Relaxed structures from a DFT study of Cl at the Σ11 (113)[1-10] symmetric tilt grain boundary in bcc Mo

They can include metastable forms and reference structures, such as a clean host or a free molecule. Learned potentials proposed many of the starting structures, and made any amorphous part.

A slab (ClMo168), relaxed in r2SCAN with the first 24 atoms held:
169
Lattice="6.6838 7.3892 0 -6.6838 7.3892 0 0 0 38.97" pbc="T T F"
Mo -5.569 8.437 18.043
Mo -1.113 8.437 18.043
Mo 3.343 8.437 18.043
Mo 1.115 3.625 18.766
Mo -1.113 11.015 18.766
Mo 3.343 11.015 18.766
Mo -3.341 6.361 18.899
Mo 1.115 6.361 18.899
Mo 5.571 6.361 18.899
Mo -1.113 4.411 20.211
Mo 3.343 4.411 20.211
Mo -5.569 7.198 20.186
Mo -1.113 7.197 20.186
Mo 3.343 7.198 20.186
Mo 1.115 11.8 20.211
Mo -1.113 1.77 20.384
Mo -3.341 9.159 20.384
Mo 1.115 9.159 20.384
Mo -3.341 6.44 21.475
Mo 1.115 6.44 21.475
Mo 5.571 6.44 21.475
Mo -3.341 3.725 21.682
Mo 1.115 3.724 21.682
Mo -1.113 11.114 21.682
Mo -3.343 7.726 6.513
Mo 1.113 7.726 6.513
Mo 5.569 7.726 6.513
Mo -1.115 2.9 6.933
Mo -3.343 10.289 6.933
Mo 1.113 10.289 6.933
Mo -1.115 5.599 7.366
Mo 3.341 5.599 7.366
Mo 1.114 12.988 7.366
Mo -5.57 8.325 7.699
Mo -1.114 8.325 7.699
Mo 3.342 8.325 7.699
Mo 1.115 3.619 8.157
Mo -1.113 11.008 8.157
Mo 3.343 11.008 8.157
Mo -3.342 6.349 8.604
Mo 1.114 6.349 8.604
Mo 5.57 6.349 8.604
Mo -1.112 1.69 9.157
Mo -3.34 9.079 9.157
Mo 1.116 9.079 9.157
Mo -1.112 4.371 9.605
Mo 3.344 4.371 9.605
Mo 1.116 11.76 9.605
Mo -5.569 7.042 10.102
Mo -1.113 7.042 10.102
Mo 3.343 7.042 10.102
Mo 1.115 2.324 10.552
Mo -1.113 9.713 10.552
Mo 3.343 9.713 10.552
Mo -3.341 4.998 11.035
Mo 1.115 4.998 11.035
Mo -1.113 12.387 11.035
Mo -3.342 7.679 11.515
Mo 1.114 7.678 11.515
Mo 5.57 7.679 11.515
Mo -1.113 2.984 12.008
Mo -3.341 10.373 12.008
Mo 1.115 10.373 12.008
Mo -1.114 5.663 12.465
Mo 3.342 5.663 12.465
Mo 1.114 13.052 12.465
Mo -5.569 8.359 12.944
Mo -1.113 8.359 12.944
Mo 3.343 8.359 12.944
Mo 1.115 3.649 13.4
Mo -1.113 11.038 13.401
Mo 3.343 11.038 13.4
Mo -3.341 6.343 13.88
Mo 1.115 6.343 13.88
Mo 5.571 6.343 13.88
Mo -1.113 1.651 14.368
Mo -3.341 9.04 14.369
Mo 1.115 9.04 14.368
Mo -1.113 4.321 14.841
Mo 3.343 4.321 14.841
Mo 1.115 11.71 14.841
Mo -5.569 6.999 15.294
Mo -1.113 6.999 15.294
Mo 3.343 6.999 15.294
Mo 1.115 2.323 15.811
Mo -1.113 9.712 15.811
Mo 3.343 9.712 15.811
Mo -3.342 4.942 16.244
Mo 1.114 4.943 16.244
Mo -1.114 12.332 16.244
Mo -3.341 7.696 16.695
Mo 1.115 7.697 16.695
Mo 5.57 7.696 16.695
Mo -1.114 2.978 17.334
Mo -3.342 10.368 17.334
Mo 1.114 10.368 17.334
Mo -1.113 5.626 17.643
Mo 3.343 5.626 17.643
Mo 1.115 13.015 17.643
Mo -5.568 8.527 22.312
Mo -1.112 8.527 22.311
Mo 3.344 8.527 22.313
Mo -1.113 5.727 22.774
Mo 3.342 5.728 22.774
Mo 1.114 13.116 22.774
Mo -1.113 3.087 23.095
Mo -3.341 10.478 23.092
Mo 1.115 10.477 23.095
Mo -3.341 7.813 23.674
Mo 1.115 7.812 23.676
Mo 5.571 7.811 23.675
Mo -3.341 5.068 24.161
Mo 1.115 5.069 24.16
Mo -1.113 12.459 24.16
Mo 1.116 2.428 24.593
Mo -1.112 9.817 24.593
Mo 3.344 9.814 24.593
Mo -5.568 7.112 25.1
Mo -1.113 7.113 25.099
Mo 3.343 7.113 25.102
Mo -1.114 4.418 25.576
Mo 3.342 4.422 25.571
Mo 1.115 11.808 25.576
Mo -1.111 1.756 26.016
Mo -3.341 9.148 26.012
Mo 1.115 9.146 26.016
Mo -3.341 6.448 26.485
Mo 1.115 6.449 26.494
Mo 5.572 6.449 26.494
Mo -3.341 3.764 26.977
Mo 1.115 3.767 26.976
Mo -1.112 11.156 26.976
Mo -5.57 8.457 27.455
Mo -1.111 8.457 27.455
Mo 3.343 8.459 27.466
Mo -1.114 5.775 27.942
Mo 3.343 5.78 27.946
Mo 1.117 13.164 27.943
Mo -1.112 3.102 28.422
Mo -3.34 10.494 28.41
Mo 1.115 10.491 28.422
Mo -3.34 7.814 28.861
Mo 1.117 7.831 28.876
Mo 5.57 7.831 28.876
Mo -3.34 5.135 29.343
Mo 1.114 5.16 29.363
Mo -1.111 12.549 29.362
Mo 1.097 2.47 29.82
Mo -1.095 9.86 29.82
Mo 3.343 9.858 29.819
Mo -5.559 7.124 30.354
Mo -1.123 7.124 30.355
Mo 3.342 7.139 30.38
Mo -1.12 4.403 30.816
Mo 3.342 4.436 30.803
Mo 1.12 11.792 30.816
Mo -3.341 9.158 31.198
Mo -1.118 1.712 31.284
Mo 1.119 9.102 31.285
Mo 1.093 6.408 31.607
Mo 5.592 6.408 31.606
Mo -3.342 6.418 31.655
Mo -3.342 3.701 32.041
Mo 1.121 3.685 32.02
Mo -1.121 11.075 32.021
Mo -5.405 8.468 32.486
Mo -1.277 8.469 32.486
Mo 3.342 8.529 32.47
Cl -3.343 7.599 34.003

A slab (ClMo168), relaxed in r2SCAN with the first 24 atoms held:
169
Lattice="6.6838 7.3892 0 -6.6838 7.3892 0 0 0 38.97" pbc="T T F"
Mo -5.569 8.437 18.043
Mo -1.113 8.437 18.043
Mo 3.343 8.437 18.043
Mo 1.115 3.625 18.766
Mo -1.113 11.015 18.766
Mo 3.343 11.015 18.766
Mo -3.341 6.361 18.899
Mo 1.115 6.361 18.899
Mo 5.571 6.361 18.899
Mo -1.113 4.411 20.211
Mo 3.343 4.411 20.211
Mo -5.569 7.198 20.186
Mo -1.113 7.197 20.186
Mo 3.343 7.198 20.186
Mo 1.115 11.8 20.211
Mo -1.113 1.77 20.384
Mo -3.341 9.159 20.384
Mo 1.115 9.159 20.384
Mo -3.341 6.44 21.475
Mo 1.115 6.44 21.475
Mo 5.571 6.44 21.475
Mo -3.341 3.725 21.682
Mo 1.115 3.724 21.682
Mo -1.113 11.114 21.682
Mo -3.343 7.728 6.512
Mo 1.113 7.728 6.512
Mo 5.569 7.728 6.512
Mo -1.115 2.902 6.932
Mo -3.343 10.291 6.932
Mo 1.113 10.291 6.932
Mo -1.114 5.6 7.365
Mo 3.342 5.6 7.365
Mo 1.114 12.99 7.365
Mo -5.57 8.327 7.699
Mo -1.114 8.327 7.699
Mo 3.342 8.327 7.699
Mo 1.115 3.621 8.156
Mo -1.113 11.01 8.156
Mo 3.343 11.01 8.156
Mo -3.341 6.35 8.603
Mo 1.115 6.35 8.604
Mo 5.571 6.35 8.604
Mo -1.112 1.691 9.156
Mo -3.34 9.081 9.156
Mo 1.116 9.081 9.156
Mo -1.112 4.372 9.604
Mo 3.344 4.372 9.604
Mo 1.116 11.761 9.604
Mo -5.568 7.043 10.102
Mo -1.112 7.043 10.102
Mo 3.343 7.043 10.102
Mo 1.116 2.325 10.552
Mo -1.112 9.714 10.552
Mo 3.343 9.714 10.552
Mo -3.341 4.999 11.034
Mo 1.115 4.999 11.034
Mo -1.113 12.388 11.034
Mo -3.341 7.679 11.514
Mo 1.115 7.679 11.514
Mo 5.57 7.679 11.514
Mo -1.113 2.984 12.007
Mo -3.341 10.373 12.007
Mo 1.115 10.373 12.007
Mo -1.113 5.663 12.464
Mo 3.343 5.663 12.464
Mo 1.115 13.053 12.464
Mo -5.568 8.359 12.943
Mo -1.113 8.359 12.943
Mo 3.343 8.359 12.943
Mo 1.115 3.65 13.4
Mo -1.113 11.039 13.4
Mo 3.343 11.039 13.4
Mo -3.341 6.343 13.88
Mo 1.115 6.343 13.88
Mo 5.571 6.343 13.879
Mo -1.113 1.651 14.368
Mo -3.34 9.04 14.368
Mo 1.115 9.04 14.368
Mo -1.113 4.321 14.841
Mo 3.343 4.321 14.841
Mo 1.115 11.711 14.841
Mo -5.569 6.999 15.293
Mo -1.113 6.999 15.293
Mo 3.343 6.999 15.293
Mo 1.116 2.322 15.811
Mo -1.113 9.712 15.811
Mo 3.343 9.712 15.81
Mo -3.342 4.942 16.243
Mo 1.114 4.942 16.244
Mo -1.114 12.332 16.243
Mo -3.341 7.696 16.696
Mo 1.115 7.697 16.695
Mo 5.571 7.696 16.695
Mo -1.114 2.978 17.334
Mo -3.342 10.367 17.334
Mo 1.114 10.368 17.334
Mo -1.113 5.627 17.64
Mo 3.343 5.626 17.641
Mo 1.115 13.015 17.64
Mo -5.567 8.53 22.313
Mo -1.111 8.526 22.319
Mo 3.342 8.532 22.311
Mo -1.113 5.729 22.765
Mo 3.342 5.728 22.766
Mo 1.114 13.116 22.77
Mo -1.112 3.089 23.103
Mo -3.339 10.474 23.108
Mo 1.112 10.477 23.1
Mo -3.341 7.81 23.67
Mo 1.113 7.81 23.675
Mo 5.572 7.815 23.67
Mo -3.34 5.067 24.169
Mo 1.118 5.068 24.164
Mo -1.111 12.456 24.163
Mo 1.119 2.428 24.591
Mo -1.113 9.815 24.594
Mo 3.341 9.817 24.589
Mo -5.566 7.113 25.096
Mo -1.112 7.106 25.108
Mo 3.343 7.112 25.093
Mo -1.114 4.421 25.56
Mo 3.345 4.426 25.567
Mo 1.112 11.812 25.578
Mo -1.11 1.752 26.016
Mo -3.341 9.141 26.04
Mo 1.117 9.144 26.019
Mo -3.334 6.458 26.496
Mo 1.111 6.451 26.499
Mo 5.569 6.459 26.483
Mo -3.334 3.761 26.987
Mo 1.107 3.759 26.979
Mo -1.107 11.148 26.985
Mo 3.335 8.465 27.447
Mo -5.565 8.463 27.458
Mo -1.11 8.469 27.47
Mo 3.345 5.766 27.93
Mo 1.121 13.173 27.942
Mo -1.118 5.782 27.969
Mo -1.113 3.109 28.407
Mo -3.331 10.481 28.4
Mo 1.101 10.493 28.417
Mo -3.335 7.816 28.918
Mo 1.108 7.823 28.878
Mo 5.573 7.831 28.873
Mo -3.351 5.125 29.339
Mo -1.118 12.541 29.323
Mo 1.127 5.133 29.359
Mo 1.137 2.451 29.828
Mo 3.327 9.862 29.848
Mo -1.112 9.819 29.893
Mo -5.574 7.137 30.341
Mo -1.125 7.112 30.336
Mo 3.349 7.15 30.282
Mo -1.103 4.403 30.822
Mo 3.351 4.422 30.832
Mo 1.091 11.837 30.811
Mo -3.347 9.132 31.221
Mo 1.147 9.053 31.214
Mo -1.156 1.736 31.268
Mo -3.287 6.329 31.649
Mo 1.138 6.4 31.648
Mo 5.538 6.409 31.691
Mo -3.347 3.771 32.039
Mo -1.026 11.253 32.026
Mo 1.079 3.669 32.066
Mo 3.325 8.385 32.494
Mo -5.599 8.525 32.457
Mo 3.298 5.854 32.908
Cl -3.373 8.007 33.598

A slab (ClMo167), relaxed in r2SCAN with the first 24 atoms held:
168
Lattice="6.6838 7.3892 0 -6.6838 7.3892 0 0 0 38.97" pbc="T T F"
Mo -5.569 8.437 18.043
Mo -1.113 8.437 18.043
Mo 3.343 8.437 18.043
Mo 1.115 3.625 18.766
Mo -1.113 11.015 18.766
Mo 3.343 11.015 18.766
Mo -3.341 6.361 18.899
Mo 1.115 6.361 18.899
Mo 5.571 6.361 18.899
Mo -1.113 4.411 20.211
Mo 3.343 4.411 20.211
Mo -5.569 7.198 20.186
Mo -1.113 7.197 20.186
Mo 3.343 7.198 20.186
Mo 1.115 11.8 20.211
Mo -1.113 1.77 20.384
Mo -3.341 9.159 20.384
Mo 1.115 9.159 20.384
Mo -3.341 6.44 21.475
Mo 1.115 6.44 21.475
Mo 5.571 6.44 21.475
Mo -3.341 3.725 21.682
Mo 1.115 3.724 21.682
Mo -1.113 11.114 21.682
Mo -3.343 7.728 6.513
Mo 1.113 7.728 6.513
Mo 5.569 7.728 6.513
Mo -1.115 2.901 6.932
Mo -3.343 10.291 6.932
Mo 1.113 10.291 6.932
Mo -1.114 5.601 7.366
Mo 3.342 5.6 7.366
Mo 1.114 12.99 7.366
Mo -5.57 8.327 7.699
Mo -1.114 8.327 7.699
Mo 3.342 8.327 7.699
Mo 1.115 3.621 8.157
Mo -1.113 11.01 8.156
Mo 3.343 11.01 8.157
Mo -3.341 6.35 8.604
Mo 1.115 6.35 8.604
Mo 5.571 6.35 8.604
Mo -1.112 1.691 9.157
Mo -3.34 9.081 9.157
Mo 1.116 9.081 9.157
Mo -1.112 4.372 9.605
Mo 3.344 4.372 9.605
Mo 1.116 11.762 9.605
Mo -5.568 7.044 10.102
Mo -1.112 7.044 10.102
Mo 3.344 7.043 10.102
Mo 1.116 2.325 10.552
Mo -1.112 9.714 10.552
Mo 3.344 9.714 10.552
Mo -3.341 4.999 11.034
Mo 1.115 4.999 11.035
Mo -1.113 12.388 11.035
Mo -3.341 7.679 11.515
Mo 1.115 7.679 11.515
Mo 5.57 7.679 11.515
Mo -1.113 2.984 12.008
Mo -3.341 10.374 12.008
Mo 1.115 10.374 12.008
Mo -1.113 5.663 12.464
Mo 3.343 5.663 12.464
Mo 1.115 13.053 12.464
Mo -5.568 8.36 12.944
Mo -1.113 8.36 12.944
Mo 3.343 8.36 12.944
Mo 1.115 3.65 13.4
Mo -1.113 11.039 13.4
Mo 3.343 11.039 13.4
Mo -3.341 6.343 13.88
Mo 1.115 6.343 13.88
Mo 5.571 6.343 13.88
Mo -1.113 1.651 14.368
Mo -3.341 9.04 14.368
Mo 1.115 9.04 14.368
Mo -1.113 4.322 14.841
Mo 3.343 4.322 14.841
Mo 1.115 11.711 14.841
Mo -5.569 6.999 15.293
Mo -1.113 6.999 15.293
Mo 3.343 6.999 15.293
Mo 1.115 2.323 15.811
Mo -1.112 9.712 15.811
Mo 3.343 9.712 15.811
Mo -3.342 4.942 16.244
Mo 1.114 4.942 16.243
Mo -1.114 12.332 16.244
Mo -3.341 7.697 16.695
Mo 1.115 7.697 16.695
Mo 5.571 7.697 16.695
Mo -1.114 2.978 17.334
Mo -3.342 10.368 17.334
Mo 1.114 10.367 17.334
Mo -1.113 5.626 17.642
Mo 3.343 5.626 17.642
Mo 1.115 13.016 17.642
Mo -5.567 8.525 22.317
Mo -1.114 8.529 22.311
Mo 3.345 8.53 22.309
Mo -1.113 5.728 22.772
Mo 3.342 5.727 22.771
Mo 1.115 13.119 22.767
Mo -1.111 3.087 23.094
Mo -3.342 10.477 23.095
Mo 1.115 10.478 23.098
Mo -3.34 7.811 23.678
Mo 1.114 7.815 23.672
Mo 5.573 7.811 23.674
Mo -3.339 5.068 24.16
Mo 1.115 5.067 24.161
Mo -1.114 12.457 24.163
Mo 1.117 2.426 24.596
Mo -1.114 9.815 24.592
Mo 3.346 9.815 24.592
Mo -5.566 7.106 25.107
Mo -1.113 7.112 25.097
Mo 3.343 7.113 25.093
Mo -1.112 4.422 25.572
Mo 3.343 4.42 25.576
Mo 1.114 11.81 25.559
Mo -1.115 1.757 26.013
Mo -3.334 9.146 26.017
Mo 1.115 9.142 26.011
Mo -3.343 6.449 26.499
Mo 1.115 6.456 26.484
Mo 5.576 6.453 26.492
Mo -3.349 3.764 26.974
Mo 1.117 3.759 26.98
Mo -1.102 11.152 26.977
Mo -5.567 8.465 27.46
Mo -1.119 8.459 27.464
Mo 3.347 8.458 27.456
Mo -1.114 5.782 27.941
Mo 3.344 5.782 27.935
Mo 1.116 13.183 27.971
Mo -1.105 3.111 28.403
Mo -3.344 10.486 28.421
Mo 1.118 10.499 28.401
Mo -3.336 7.835 28.89
Mo 1.113 7.828 28.869
Mo 5.57 7.835 28.87
Mo 1.106 5.153 29.333
Mo -3.327 5.153 29.371
Mo -1.114 12.549 29.359
Mo -1.128 9.856 29.826
Mo 3.357 9.856 29.816
Mo 1.119 2.434 29.862
Mo -5.565 7.112 30.336
Mo -1.102 7.124 30.365
Mo 3.324 7.124 30.354
Mo -1.103 4.405 30.806
Mo 3.345 4.422 30.77
Mo 1.103 11.777 30.819
Mo -1.16 1.698 31.191
Mo -3.31 9.078 31.307
Mo 1.118 9.128 31.269
Mo 1.111 6.338 31.599
Mo -3.342 6.383 31.578
Mo 5.578 6.42 31.569
Mo 1.2 3.731 32.024
Mo -1.091 11.093 32.032
Mo 3.34 11.072 32.038
Mo 3.337 8.529 32.448
Mo -1.071 8.531 32.465
Cl -4.559 9.546 33.601
